Relaxed surfaces of InMg5RhSn11O30 (Cm)

Miller indices refer to the conventional cell with roughly a = 10.3 Å, b = 11.8 Å, c = 10.2 Å, beta = 90.1°. A slab's termination, or an adsorbate's site, needn't be the most stable one. Unless it was free, the lattice is the bulk crystal's, which may come from another functional.

A (130) slab (3 In, 15 Mg, 90 O, 3 Rh and 33 Sn atoms), relaxed in r2SCAN with the first 48 atoms held:
144
Lattice="10.2431 0 0 0.103 16.5683 0 0 0 24.035" pbc="T T F"
O 5.814 4.352 10.897
O 9.608 4.358 10.883
O 5.795 9.922 10.863
O 9.637 9.919 10.864
O 5.883 15.387 10.869
O 9.677 15.401 10.876
O 2.565 3.579 11.167
O 2.604 9.17 11.152
O 2.634 14.632 11.186
In 7.733 8.795 11.296
Mg 7.74 14.236 11.279
Mg 7.672 3.222 11.362
Sn 0.709 2.714 11.504
Sn 4.443 2.708 11.51
Sn 0.834 8.222 11.515
Rh 4.531 8.319 11.478
Sn 0.778 13.763 11.513
Sn 4.512 13.755 11.513
O 9.08 1.912 11.799
O 9.174 7.425 11.821
O 6.297 7.452 11.811
O 6.366 12.911 11.796
O 9.148 12.969 11.831
O 6.297 1.892 11.864
O 1.189 0.902 12.189
O 3.912 0.915 12.192
O 1.203 6.403 12.213
O 3.957 6.51 12.172
O 1.257 11.958 12.215
O 3.98 11.965 12.205
Sn 5.735 0.079 12.49
Sn 9.585 0.11 12.482
Sn 9.597 5.593 12.523
Sn 5.758 5.655 12.5
Sn 5.803 11.144 12.542
Sn 9.653 11.174 12.528
Mg 2.622 5.157 12.691
Mg 2.644 10.606 12.672
O 7.69 4.798 12.829
O 7.777 15.82 12.808
Mg 2.679 16.16 12.754
O 7.743 10.317 12.86
O 0.654 3.962 13.149
O 4.441 4.007 13.132
O 0.684 9.499 13.134
O 4.583 14.996 13.129
O 4.549 9.489 13.172
O 0.718 15.028 13.151
O 5.818 2.794 7.239
O 9.618 2.793 7.211
O 5.813 8.27 7.185
O 9.67 8.279 7.199
O 5.858 13.791 7.232
O 9.708 13.802 7.217
O 2.607 7.549 7.529
O 2.642 13.068 7.507
In 7.695 1.839 7.635
O 2.566 2.073 7.584
Mg 7.73 7.288 7.7
Mg 7.753 12.809 7.74
O 9.127 0.323 7.838
Sn 0.758 1.31 7.89
Sn 0.728 6.833 7.891
Sn 4.509 6.833 7.901
Sn 0.756 12.354 7.887
Sn 4.532 12.358 7.887
Rh 4.512 1.261 7.977
O 9.117 5.908 8.023
O 6.368 11.402 8.041
O 9.144 11.416 7.993
O 6.361 5.904 8.062
O 6.301 0.429 8.258
O 3.978 4.993 8.421
O 3.987 10.51 8.407
O 4.033 16.008 8.382
O 1.22 4.983 8.473
O 1.255 10.505 8.457
O 1.254 16.038 8.563
Sn 5.797 9.616 8.731
Sn 9.666 9.641 8.723
Sn 5.805 4.133 8.786
Sn 9.624 4.145 8.802
Sn 5.852 15.147 8.78
Sn 9.673 15.143 8.764
Mg 2.624 3.647 8.934
Mg 2.656 14.743 9.03
O 7.743 8.825 9.118
Mg 2.648 9.209 9.065
O 7.735 3.329 9.223
O 7.776 14.343 9.154
O 4.47 2.57 9.442
O 0.637 2.532 9.495
O 4.503 8.048 9.488
O 0.728 8.066 9.496
O 0.787 13.569 9.497
O 4.476 13.584 9.493
O 5.74 0.348 14.521
O 9.553 0.319 14.51
O 5.847 5.787 14.532
O 9.559 5.797 14.53
O 9.581 11.33 14.54
O 5.911 11.344 14.551
O 2.576 5.069 14.846
O 2.592 10.579 14.827
O 2.656 16.18 14.824
Mg 7.681 4.65 15.002
In 7.766 15.772 15.006
Mg 7.712 10.212 15.063
Rh 4.58 15.364 15.24
Sn 0.701 4.239 15.26
Sn 4.456 4.234 15.26
Sn 4.487 9.746 15.251
Sn 0.725 9.751 15.254
Sn 0.865 15.272 15.259
O 6.288 3.336 15.568
O 9.091 3.371 15.569
O 6.336 8.891 15.607
O 9.11 8.893 15.558
O 9.215 14.417 15.568
O 6.319 14.489 15.643
O 1.213 2.457 16.009
O 3.91 2.478 16.045
O 1.213 7.963 15.979
O 3.972 7.979 16.023
O 1.247 13.475 16.014
O 3.994 13.593 15.971
Sn 9.63 1.539 16.133
Sn 5.809 7.034 16.129
Sn 9.604 7.04 16.121
Sn 5.778 12.61 16.131
Sn 5.719 1.515 16.186
Mg 2.659 12.126 16.241
Sn 9.649 12.541 16.153
Mg 2.594 1.013 16.289
Mg 2.592 6.576 16.284
O 7.698 0.838 16.491
O 7.708 6.327 16.494
O 7.72 11.922 16.498
O 0.626 0.056 16.803
O 0.656 5.592 16.802
O 4.504 5.586 16.801
O 0.68 11.09 16.812
O 4.479 11.139 16.765
O 4.497 0.029 16.892

A (010) slab (2 In, 10 Mg, 60 O, 2 Rh and 22 Sn atoms), relaxed in r2SCAN:
96
Lattice="10.2431 0 0 0.0687 10.313 0 0 0 24.284" pbc="T T F"
O 9.095 0.475 6.95
O 3.992 9.819 6.922
O 6.295 0.415 7.121
O 2.575 2.234 7.138
O 4.531 7.22 7.11
O 1.276 9.825 7.113
O 5.788 2.945 7.165
O 9.614 2.987 7.173
O 0.706 7.296 7.2
O 7.762 8.085 7.179
Sn 5.791 8.816 7.218
Sn 0.705 1.44 7.268
Sn 4.449 1.407 7.274
Mg 7.678 1.868 7.317
Mg 2.665 8.362 7.334
Sn 9.683 8.891 7.275
O 6.308 5.709 9.032
O 7.692 2.858 9.147
Sn 9.611 3.711 9.087
Sn 5.751 3.774 9.057
O 1.211 4.593 9.122
O 3.963 4.704 9.09
O 9.181 5.686 9.12
Sn 0.834 6.546 9.111
Rh 4.554 6.658 9.103
O 0.725 1.939 9.224
O 4.354 1.969 9.215
Mg 2.623 3.257 9.21
In 7.733 7.148 9.194
O 2.624 7.564 9.199
O 5.788 8.379 9.211
O 9.568 8.428 9.24
O 6.295 0.493 11.091
Mg 7.659 1.936 11.083
O 5.801 3.161 11.069
O 9.614 3.165 11.099
O 0.65 7.15 11.104
Mg 2.636 8.347 11.117
O 9.071 0.557 11.187
Sn 0.708 1.399 11.204
Sn 4.439 1.383 11.18
O 2.559 2.334 11.221
O 4.594 7.11 11.172
O 7.727 7.994 11.222
Sn 5.799 8.889 11.237
Sn 9.635 8.94 11.236
O 1.247 9.772 11.203
O 3.976 9.775 11.188
Sn 5.764 3.733 13.047
Sn 9.601 3.784 13.048
O 4.56 1.954 13.112
O 7.692 2.838 13.062
O 1.213 4.615 13.081
O 3.941 4.619 13.096
O 9.106 5.713 13.097
Sn 4.473 6.54 13.104
Sn 0.742 6.555 13.08
O 2.593 7.49 13.063
O 0.615 1.993 13.18
Mg 2.602 3.191 13.167
O 6.33 5.65 13.193
Mg 7.693 7.092 13.201
O 5.836 8.317 13.215
O 9.648 8.321 13.185
O 9.533 3.272 15.044
In 7.699 1.992 15.09
O 2.589 2.407 15.085
O 5.753 3.223 15.073
O 0.76 7.096 15.06
O 4.388 7.125 15.069
O 7.726 8.015 15.137
Mg 2.658 8.414 15.074
O 9.146 0.529 15.164
Sn 0.8 1.39 15.173
Rh 4.519 1.501 15.181
Sn 5.785 8.931 15.227
Sn 9.645 8.867 15.197
O 1.246 9.75 15.162
O 3.998 9.861 15.194
O 6.274 0.552 15.252
Mg 2.63 3.206 16.95
Sn 9.648 3.734 17.009
Sn 0.739 6.596 17.016
Sn 4.484 6.564 17.01
Mg 7.712 7.025 16.967
O 0.672 2.14 17.084
O 7.727 2.928 17.105
Sn 5.757 3.659 17.066
O 2.609 7.39 17.146
O 5.822 8.101 17.119
O 9.648 8.143 17.11
O 4.497 2.063 17.174
O 1.242 4.669 17.17
O 6.329 5.572 17.163
O 9.13 5.631 17.334
O 3.957 4.663 17.362

A (001) slab (2 In, 10 Mg, 60 O, 2 Rh and 22 Sn atoms), relaxed in r2SCAN with the first 48 atoms held:
96
Lattice="7.8608 0 0 -1.0954 7.7841 0 0 0 33.5108" pbc="T T F"
O 4.541 2.184 12.331
O 1.53 4.801 12.331
O 6.429 7.397 12.391
O 2.81 0.224 12.842
Sn 0.949 1.091 12.827
O -0.17 2.814 12.842
Sn 5.809 3.63 12.849
O 4.675 5.379 12.836
Sn 2.786 6.258 12.849
O 2.089 2.403 14.139
O 6.945 4.99 14.134
O 3.974 7.573 14.134
Sn 3.963 1.538 14.198
Sn 0.97 4.139 14.198
Sn 5.861 6.743 14.288
O 0.371 0.427 14.671
O 5.238 2.991 14.69
O 2.232 5.604 14.69
O 3.35 0.824 16.047
O 0.349 3.432 16.047
Mg 1.241 1.428 16.098
Mg 6.124 4.098 16.086
O 5.187 5.968 16.051
Mg 3.205 6.635 16.086
O 0.285 0.327 17.423
O 5.214 2.974 17.413
O 2.219 5.578 17.413
Sn 3.95 1.527 17.931
O 2.041 2.348 17.925
Sn 0.961 4.124 17.931
O 6.967 4.967 17.999
Rh 5.776 6.646 17.984
O 3.947 7.592 17.999
Sn 0.878 1.01 19.231
Sn 5.804 3.621 19.242
O 4.645 5.344 19.237
Sn 2.777 6.252 19.242
O 2.78 0.206 19.291
O -0.183 2.781 19.291
O 4.495 2.214 19.791
O 1.566 4.76 19.791
O 6.378 7.338 19.757
Mg 3.551 1.139 21.156
O 1.471 1.693 21.169
Mg 0.633 3.675 21.156
O 6.377 4.28 21.187
In 5.428 6.246 21.183
O 3.35 6.911 21.187
O 0.255 0.294 7.149
O 5.231 2.986 7.126
O 2.228 5.596 7.126
O 2.12 2.44 7.693
Sn 4.035 1.63 7.855
Sn 1.052 4.223 7.855
O 7.061 5.086 7.883
Rh 5.853 6.735 7.853
O 4.053 7.701 7.883
Sn 0.953 1.097 8.864
Sn 5.863 3.707 8.916
Sn 2.854 6.322 8.916
O 2.846 0.29 9.031
O -0.11 2.858 9.031
O 4.691 5.398 9.049
O 6.456 7.428 9.54
O 4.581 2.337 9.652
O 1.675 4.862 9.652
Mg 3.589 1.182 10.939
O 1.506 1.733 10.911
Mg 0.67 3.719 10.939
O 6.439 4.334 10.948
In 5.46 6.282 10.948
O 3.395 6.981 10.948
O 4.493 2.12 22.605
O 1.473 4.744 22.605
O 6.386 7.348 22.659
O 2.75 0.152 23.086
Sn 0.902 1.038 23.057
O -0.233 2.744 23.086
Sn 5.756 3.569 23.073
O 4.614 5.309 23.073
Sn 2.732 6.197 23.073
O 2.067 2.378 24.33
O 6.91 4.963 24.333
O 3.952 7.534 24.333
Sn 3.921 1.48 24.458
Sn 0.919 4.089 24.458
Sn 5.821 6.698 24.524
O 0.326 0.376 24.999
O 5.189 2.94 24.996
O 2.188 5.548 24.996
Mg 1.374 1.581 26.091
Mg 6.232 4.144 26.094
Mg 3.235 6.749 26.094
O 3.243 0.711 26.211
O 0.252 3.311 26.211
O 5.123 5.894 26.243

A (20-3) slab (4 In, 20 Mg, 120 O, 4 Rh and 44 Sn atoms), relaxed in r2SCAN with the first 81 atoms held:
192
Lattice="11.8662 0 0 -5.9331 18.4967 0 0 0 25.4673" pbc="T T F"
O 5.933 17.924 10.745
O -2.001 18.008 10.712
O 2.001 18.008 10.712
In 0 5.531 10.891
Mg 4 5.575 10.953
Mg 7.866 5.575 10.953
Rh 0 18.404 10.994
O 0 11.594 11.083
O 3.965 11.576 11.077
O 7.902 11.576 11.077
Sn -3.954 18.453 11.09
Sn 3.954 18.453 11.09
Sn 0 9.42 11.213
Sn 3.931 9.389 11.166
Sn 7.936 9.389 11.166
Sn 5.933 12.17 11.287
Sn -1.983 12.106 11.353
Sn 1.983 12.106 11.353
Sn 2.005 3.011 11.548
Sn 5.933 2.967 11.532
Sn 9.861 3.011 11.548
O -1.974 9.9 11.514
O 1.974 9.9 11.514
O 5.933 9.861 11.495
Mg -1.934 15.942 11.635
Mg 1.934 15.942 11.635
Mg 5.933 15.896 11.591
O 3.971 3.535 11.836
O 7.896 3.535 11.836
O 0 3.458 11.851
O -1.992 13.989 12.014
O 1.992 13.989 12.014
O 5.933 14.002 12.046
O -3.945 16.641 12.147
O 0 16.586 12.106
O 3.945 16.641 12.147
O 5.933 1.213 12.536
O 1.984 1.27 12.586
O 9.882 1.27 12.586
O 0 5.947 12.881
O 3.992 6.01 12.882
O 7.874 6.01 12.882
O 0 9.088 13.274
O 3.928 9.11 13.267
O 7.938 9.11 13.267
O 5.933 11.841 13.347
O -1.995 11.795 13.388
O 1.995 11.795 13.388
O 5.933 3.721 13.601
O 2.001 3.805 13.567
O 9.866 3.805 13.567
In 5.933 9.825 13.747
Rh 0 4.201 13.849
Mg -1.933 9.868 13.809
Mg 1.933 9.868 13.809
Sn 3.954 4.25 13.946
Sn 7.913 4.25 13.946
O -1.969 15.87 13.932
O 1.969 15.87 13.932
O 5.933 15.888 13.938
Sn -2.003 13.683 14.021
Sn 2.003 13.683 14.021
Sn 5.933 13.714 14.068
Sn 0 16.464 14.143
Sn -3.951 16.4 14.208
Sn 3.951 16.4 14.208
Mg 5.933 1.693 14.447
Sn 0 7.261 14.387
Sn 3.928 7.305 14.403
Sn 7.939 7.305 14.403
O -3.959 14.194 14.369
O 0 14.155 14.35
O 3.959 14.194 14.369
Mg 1.934 1.739 14.491
Mg 9.932 1.739 14.491
O -1.963 7.828 14.692
O 1.963 7.828 14.692
O 5.933 7.752 14.706
O -3.942 18.283 14.869
O 0 18.296 14.901
O 3.942 18.283 14.869
O -1.992 15.866 7.143
O 1.992 15.866 7.143
O 5.933 15.735 7.181
O 5.933 3.295 7.364
O 2.095 3.328 7.462
O 9.771 3.328 7.462
O 3.959 0.586 7.732
O 7.907 0.586 7.732
O 0 0.631 7.759
In 5.933 1.284 7.933
O -2.171 7.065 7.982
O 2.171 7.065 7.982
O 5.933 7.173 7.979
O 0 13.529 8.009
O -3.996 13.579 8.048
O 3.996 13.579 8.048
Mg 1.929 1.432 8.051
Mg 9.937 1.432 8.051
Sn 0 7.966 8.243
Rh 5.933 14.177 8.212
Sn -1.98 14.236 8.265
Sn 1.98 14.236 8.265
Sn 2.004 4.973 8.357
Sn 9.862 4.973 8.357
Sn 5.933 4.836 8.46
Sn 4.011 7.665 8.564
Sn 7.855 7.665 8.564
Sn -2.003 17.259 8.615
Sn 2.003 17.259 8.615
Sn 5.933 17.307 8.553
O 0 5.453 8.657
O 4.046 5.497 8.727
O 7.82 5.497 8.727
Mg 3.977 11.753 8.923
Mg 7.889 11.753 8.923
O 3.964 9.657 9.043
O 7.902 9.657 9.043
Mg 0 11.781 8.956
O 0 17.586 9.097
O -3.965 17.66 9.073
O 3.965 17.66 9.073
O 0 9.834 9.165
O 5.933 12.231 9.28
O -2.005 12.311 9.299
O 2.005 12.311 9.299
O 5.933 15.442 9.629
O -1.996 15.5 9.761
O 1.996 15.5 9.761
O 5.933 1.657 10.015
O 1.958 1.753 10.027
O 9.908 1.753 10.027
O 0 7.578 10.371
O 5.933 4.791 10.507
O 2.031 4.857 10.461
O 9.835 4.857 10.461
O 4.021 7.503 10.558
O 7.845 7.503 10.558
O 0 2.422 14.867
O 3.914 2.409 14.967
O 7.952 2.409 14.967
O 0 5.415 15.406
O 3.967 5.534 15.447
O 7.899 5.534 15.447
O -1.969 10.285 15.715
O 1.969 10.285 15.715
O 5.933 10.264 15.701
O -2.04 13.422 16.134
O 2.04 13.422 16.134
O 5.933 13.439 16.107
O 3.955 8.171 16.347
O 7.911 8.171 16.347
O -3.936 16.097 16.344
O 0 16.077 16.258
O 3.936 16.097 16.344
O 0 8.09 16.374
Mg -4.004 14.07 16.497
Mg 4.004 14.07 16.497
In 0 14.08 16.579
Rh 5.933 8.398 16.687
O 1.795 1.761 16.768
O 5.933 1.751 16.801
O 10.071 1.761 16.768
Sn 0 2.769 16.853
Sn -1.979 8.502 16.888
Sn 1.979 8.502 16.888
Sn -4.068 18.087 16.852
Sn 4.068 18.087 16.852
Sn 3.895 2.289 17.022
Sn 7.971 2.289 17.022
Sn 0 18.086 16.99
Sn -2.052 11.538 17.215
Sn 2.052 11.538 17.215
Sn 5.933 11.513 17.214
O 3.77 0.198 17.383
O 8.097 0.198 17.383
Mg 3.78 5.815 17.395
Mg 8.086 5.815 17.395
Mg 0 6.004 17.406
O 5.933 6.72 17.466
O 4.014 12.28 17.509
O 7.852 12.28 17.509
O 0 12.268 17.557
O 5.933 18.215 17.565
O -1.966 6.681 17.663
O 1.966 6.681 17.663
O 3.841 3.923 17.949
O 8.025 3.923 17.949
O 0 4.154 18.096
O 5.933 9.698 18.129
O -1.995 9.934 18.341
O 1.995 9.934 18.341
